Relaxed structures from a DFT study of interstitial O in a stack of amorphous SiO2 between Mo(110) electrodes with 1.8 more O per nm²

They can include metastable forms and reference structures, such as a clean host or a free molecule. Learned potentials proposed many of the starting structures, and made any amorphous part.

A periodic cell (Mo80O89Si42), relaxed in HSE06:
211
Lattice="10.3305 0 0 -0.961 10.8722 0 0.6395 -0.0669 28.3016" pbc="T T T"
Mo 5.588 0.834 0.001
Mo 0.329 2.363 0.044
Mo 0.235 5.073 0.033
Mo 3.064 1.653 0.148
Mo 8.101 3.01 0.104
Mo 5.417 3.691 0.127
Mo 2.864 4.213 0.137
Mo 7.838 5.811 0.139
Mo 5.201 6.374 0.112
Mo 2.553 7.085 0.122
Mo 0.027 7.706 0.14
Mo 7.47 8.455 0.134
Mo -0.363 10.589 0.091
Mo 8.26 0.378 0.183
Mo 2.204 9.768 0.245
Mo 9.469 1.295 2.231
Mo 1.545 3.33 2.236
Mo 3.979 5.378 2.246
Mo 9.004 6.712 2.231
Mo 6.325 7.424 2.217
Mo 8.78 9.423 2.223
Mo 6.119 10.168 2.239
Mo 3.535 10.769 2.2
Mo 1.769 0.63 2.298
Mo 6.826 2.008 2.269
Mo 4.246 2.631 2.279
Mo 9.238 4.01 2.255
Mo 6.615 4.695 2.258
Mo 1.321 6.028 2.297
Mo 3.729 8.068 2.292
Mo 1.093 8.776 2.265
Mo 8.285 0.279 4.447
Mo 5.659 0.95 4.478
Mo 3.013 1.607 4.456
Mo 0.344 2.334 4.495
Mo 8.062 2.99 4.459
Mo 5.411 3.668 4.481
Mo 2.779 4.332 4.479
Mo 0.127 5.043 4.469
Mo 7.796 5.718 4.475
Mo 5.157 6.379 4.485
Mo 2.537 7.068 4.476
Mo -0.125 7.744 4.474
Mo 7.556 8.435 4.453
Mo 4.942 9.089 4.479
Mo 2.293 9.778 4.497
Mo -0.374 10.483 4.461
Mo 1.539 3.326 6.648
Mo 9.039 6.758 6.643
Mo 1.103 8.778 6.638
Mo 3.539 10.772 6.641
Mo 1.785 0.632 6.715
Mo 9.482 1.302 6.725
Mo 6.836 1.967 6.71
Mo 4.181 2.631 6.705
Mo 9.219 4.035 6.734
Mo 6.59 4.685 6.676
Mo 3.924 5.374 6.67
Mo 1.324 6.031 6.71
Mo 6.378 7.4 6.747
Mo 8.776 9.472 6.676
Mo 6.135 10.094 6.686
Mo 3.765 8.003 6.779
Mo 3.034 1.498 8.75
Mo 2.323 9.73 8.734
Mo 8.377 0.383 8.82
Mo 5.745 0.833 8.794
Mo 5.265 3.752 8.817
Mo 0.051 5.003 8.783
Mo -0.152 7.798 8.773
Mo 7.541 8.456 8.812
Mo 0.256 2.414 8.916
Mo 7.92 3.018 8.9
Mo 2.625 4.189 8.887
Mo 7.788 5.747 8.917
Mo 2.589 7.143 8.897
Mo -0.331 10.318 8.894
Mo 5.24 6.229 8.974
Mo 5.048 9.296 8.969
O 1.95 2.6 9.977
O 9.445 6.284 10.199
O 9.978 0.761 10.318
O 6.464 3.177 10.468
O 3.916 6.74 10.546
O 6.463 8.621 10.576
O 6.696 5.737 10.658
Si 1.138 9.032 10.82
Si 3.788 5.145 10.951
O 2.211 4.959 11.359
Si 6.39 4.404 11.586
O 0.582 7.78 11.747
Si 9.66 6.772 11.781
Si 9.583 0.738 11.951
O 1.609 10.048 11.974
O 4.838 4.621 12.078
Si 7.172 8.752 12.057
O 7.832 10.227 12.114
O 8.847 2.14 12.24
O 8.325 7.573 12.238
O -0.151 5.412 12.512
Si 1.327 4.72 12.715
O 7.38 4.157 12.817
O 0.493 0.677 12.958
O 1.339 3.137 12.986
O 3.886 10.155 13.141
O 6.105 8.676 13.247
Si 2.304 10.326 13.401
Si 8.129 2.874 13.548
O 2.867 0.982 13.807
Si 1.428 1.714 13.777
O 2.117 5.489 13.859
O 7.151 1.785 14.107
Si 4.98 9.453 14.138
O 1.834 9.272 14.555
O 9.19 3.45 14.664
O 4.192 8.29 14.957
O 5.502 10.582 15.109
O 0.909 1.977 15.28
O 5.312 2.608 15.349
Si 2.222 5.384 15.473
Si 6.411 1.308 15.604
Si 2.725 8.4 15.625
Si 10.309 3.199 15.848
O 3.65 4.715 15.802
O 0.942 4.516 15.996
O 2.134 6.927 15.953
Si 4.851 3.767 16.344
O 7.782 1.614 16.461
O 6.211 4.623 16.734
O 5.55 0.861 17.042
O 2.766 9.201 17.025
O 9.759 2.802 17.335
O 5.223 6.952 17.358
O 4.281 3.123 17.718
Si 8.678 1.623 17.755
Si 6.369 5.822 17.789
O 0.382 9.808 17.847
O 9.421 0.204 17.983
O 7.927 6.259 18.021
O 3.167 0.789 18.054
Si 4.583 1.577 18.075
Si 1.945 10.081 18.089
Si 4.447 6.727 18.794
Si 9.411 10.059 18.753
O 2.883 6.267 18.868
O 8.734 8.599 18.935
O 0.162 6.572 19.092
Si 8.907 7.003 19.108
O 7.85 1.836 19.163
O 5.564 5.584 19.232
O 5.226 1.552 19.578
O 4.653 8.079 19.611
O 2.348 9.619 19.575
Si 1.587 6.324 19.869
Si 6.694 1.167 20.097
O 5.831 10.413 20.183
O -0.493 10.689 20.2
O 8.326 6.634 20.572
O 1.486 4.952 20.736
Si 5.197 9.051 20.755
O 1.914 7.473 20.96
Si 2.363 9.025 21.053
O 6.393 8.3 21.543
O 6.842 1.681 21.638
O 3.858 9.264 21.673
Si 7.362 7.027 21.779
Si -0.138 10.522 21.764
O 1.251 9.735 21.977
Si 1.356 4.37 22.225
O 6.486 5.762 22.222
O 10.354 3.445 22.34
O 8.915 9.752 22.4
O 1.043 1.032 22.577
O 2.597 3.377 22.648
Si 7.369 1.538 23.134
O 8.246 7.374 23.096
O 8.952 1.268 23.179
Si 10.341 2.083 23.225
O 4.972 4.138 23.349
O 1.317 5.567 23.335
Si 5.828 5.458 23.642
Si 8.437 8.866 23.64
O 7.284 2.936 23.914
Si 3.623 3.479 23.888
O 6.556 0.438 24.012
O 4.886 6.643 24.173
O 7.118 9.298 24.482
O 9.694 8.874 24.67
O 4.033 2.19 24.792
O 0.36 2.531 24.758
O 4.422 9.058 24.84
O 6.909 5.237 24.857
Si 1.829 5.592 24.883
O 2.991 4.481 24.984
Si 5.738 10.017 24.97
O 2.515 7.065 25.178
Si 4.095 7.524 25.249
Si 7.271 3.73 25.284
O 0.542 5.034 25.777
Si 10.386 3.426 26.104
O 8.667 3.595 26.125
O 6.066 3.138 26.221
Si 9.803 8.845 26.236
Si 4.561 2.303 26.354
O 5.817 10.365 26.57
O 4.669 7.366 26.815
O 0.945 9.146 26.857
O 9.328 7.437 26.957
O 8.878 9.949 27.044
O 2.567 5.455 27.306
Mo 5.577 9.011 28.206

A periodic cell (Mo80O88Si42), relaxed in HSE06:
210
Lattice="10.3305 0 0 -0.961 10.8722 0 0.6395 -0.0669 28.3016" pbc="T T T"
Mo 5.593 0.848 -0.001
Mo 0.327 2.377 0.044
Mo 0.23 5.08 0.018
Mo 8.099 3.027 0.1
Mo 5.415 3.703 0.118
Mo 2.864 4.225 0.129
Mo 7.839 5.821 0.136
Mo 5.202 6.384 0.105
Mo 2.548 7.101 0.123
Mo 0.019 7.724 0.118
Mo 7.464 8.476 0.117
Mo -0.36 10.598 0.087
Mo 8.261 0.391 0.181
Mo 3.065 1.666 0.151
Mo 2.199 9.783 0.237
Mo 9.473 1.308 2.227
Mo 1.546 3.348 2.232
Mo 3.983 5.392 2.24
Mo 9.008 6.727 2.223
Mo 6.33 7.437 2.212
Mo 8.784 9.438 2.216
Mo 6.123 10.18 2.236
Mo 3.539 10.782 2.196
Mo 1.774 0.644 2.295
Mo 6.829 2.023 2.264
Mo 4.25 2.646 2.275
Mo 9.241 4.026 2.251
Mo 6.618 4.711 2.251
Mo 1.322 6.046 2.287
Mo 3.733 8.084 2.281
Mo 1.094 8.792 2.257
Mo 8.291 0.292 4.441
Mo 5.665 0.963 4.474
Mo 3.018 1.622 4.454
Mo 0.349 2.348 4.489
Mo 8.068 3.004 4.452
Mo 5.416 3.684 4.476
Mo 2.783 4.349 4.472
Mo 0.13 5.059 4.465
Mo 7.803 5.733 4.469
Mo 5.164 6.394 4.477
Mo 2.543 7.083 4.471
Mo -0.118 7.758 4.465
Mo 7.563 8.446 4.45
Mo 4.95 9.1 4.478
Mo 2.299 9.793 4.492
Mo -0.369 10.495 4.457
Mo 1.543 3.341 6.643
Mo 9.045 6.774 6.647
Mo 1.115 8.793 6.631
Mo 3.549 10.786 6.639
Mo 1.791 0.649 6.71
Mo 9.488 1.312 6.723
Mo 6.846 1.978 6.704
Mo 4.192 2.644 6.7
Mo 9.232 4.051 6.722
Mo 6.599 4.698 6.667
Mo 3.931 5.389 6.669
Mo 1.332 6.048 6.703
Mo 8.786 9.484 6.673
Mo 6.144 10.105 6.683
Mo 6.394 7.411 6.755
Mo 3.778 8.015 6.775
Mo 3.045 1.516 8.742
Mo 2.331 9.746 8.727
Mo 8.393 0.373 8.814
Mo 5.767 0.854 8.794
Mo 5.287 3.769 8.807
Mo 0.059 5.02 8.778
Mo -0.125 7.817 8.768
Mo 7.547 8.476 8.821
Mo 0.258 2.429 8.911
Mo 7.922 3.046 8.891
Mo 2.626 4.204 8.873
Mo 7.79 5.707 8.932
Mo 2.6 7.162 8.897
Mo -0.305 10.331 8.892
Mo 5.259 6.236 8.986
Mo 5.068 9.309 8.963
O 1.958 2.614 9.967
O 9.442 6.333 10.178
O 9.982 0.769 10.3
O 6.452 3.123 10.468
O 3.934 6.734 10.547
O 6.456 8.592 10.597
O 6.735 5.678 10.697
Si 1.205 9.024 10.835
Si 3.794 5.136 10.944
O 2.221 4.973 11.363
Si 6.381 4.34 11.599
Si 9.669 6.784 11.771
O 0.574 7.815 11.769
Si 9.599 0.719 11.933
O 1.815 9.993 11.968
O 4.829 4.588 12.074
Si 7.177 8.742 12.071
O 7.836 10.219 12.087
O 8.331 7.564 12.247
O 8.851 2.106 12.266
O -0.14 5.401 12.453
Si 1.32 4.678 12.695
O 0.548 0.623 12.885
O 1.368 3.083 12.907
O 7.307 4.037 12.87
O 6.158 8.696 13.304
O 4.009 10.254 13.308
Si 2.404 10.303 13.437
Si 8.238 2.889 13.597
Si 1.449 1.674 13.728
O 2.883 0.941 13.823
O 2.072 5.402 13.89
Si 5.097 9.49 14.263
O 7.58 1.774 14.479
O 9.357 3.644 14.53
O 1.914 9.187 14.522
O 4.289 8.321 15.051
O 0.884 1.951 15.211
O 5.707 10.562 15.256
O 5.515 2.495 15.449
Si 2.289 5.286 15.49
Si 2.785 8.345 15.635
O 3.722 4.574 15.725
Si 10.321 3.198 15.787
Si 6.66 1.26 15.863
O 2.267 6.84 15.951
O 1.032 4.429 16.1
Si 4.934 3.682 16.352
O 6.241 4.598 16.766
O 2.699 9.16 17.021
O 9.495 2.71 17.091
O 5.666 0.792 17.218
O 5.174 6.898 17.383
Si 8.391 1.52 17.526
O 4.327 3.071 17.724
O 9.267 0.162 17.844
Si 6.344 5.798 17.825
O 0.308 9.901 17.775
O 3.181 0.766 18.015
O 7.894 6.255 18.048
Si 4.598 1.534 18.142
Si 1.877 10.075 18.052
Si 9.309 10.103 18.662
Si 4.406 6.684 18.825
O 2.844 6.221 18.898
O 8.71 8.611 18.875
O 7.736 1.793 19.05
O 0.125 6.579 19.1
Si 8.874 7.028 19.11
O 5.537 5.555 19.266
O 2.24 9.579 19.533
O 4.598 8.047 19.627
O 5.15 1.529 19.679
Si 1.539 6.314 19.888
Si 6.665 1.139 20.079
O 9.712 10.735 20.123
O 5.782 10.383 20.17
O 8.291 6.706 20.583
O 1.414 4.949 20.761
Si 5.127 9.042 20.761
O 1.873 7.463 20.975
Si 2.28 9.028 21.027
O 6.925 1.65 21.61
O 6.304 8.295 21.584
O 3.77 9.293 21.646
Si -0.237 10.557 21.683
Si 7.325 7.057 21.799
O 1.141 9.749 21.904
O 6.493 5.762 22.241
Si 1.299 4.384 22.256
O 10.289 3.474 22.397
O 8.83 9.792 22.359
O 0.974 1.061 22.5
O 2.54 3.384 22.666
Si 7.358 1.54 23.135
O 8.215 7.417 23.108
O 8.935 1.275 23.304
Si 10.322 2.091 23.25
O 4.924 4.164 23.325
O 1.286 5.586 23.361
Si 5.805 5.461 23.646
Si 8.404 8.918 23.629
O 7.221 2.958 23.874
Si 3.589 3.494 23.886
O 6.509 0.454 23.999
O 4.877 6.659 24.177
O 7.092 9.334 24.489
O 9.673 8.949 24.646
O 4.017 2.207 24.787
O 0.415 2.523 24.772
O 4.396 9.073 24.841
O 6.87 5.227 24.875
Si 1.815 5.606 24.902
O 2.977 4.495 24.993
Si 5.706 10.041 24.966
O 2.503 7.08 25.188
Si 7.256 3.717 25.266
Si 4.084 7.538 25.252
O 0.532 5.038 25.802
Si 10.384 3.419 26.105
O 8.665 3.565 26.08
O 6.073 3.104 26.222
Si 9.8 8.881 26.212
Si 4.544 2.313 26.348
O 5.787 10.391 26.565
O 4.667 7.385 26.816
O 0.944 9.168 26.838
O 9.328 7.47 26.928
O 8.881 9.977 27.04
O 2.567 5.471 27.302
Mo 5.594 9.023 28.199
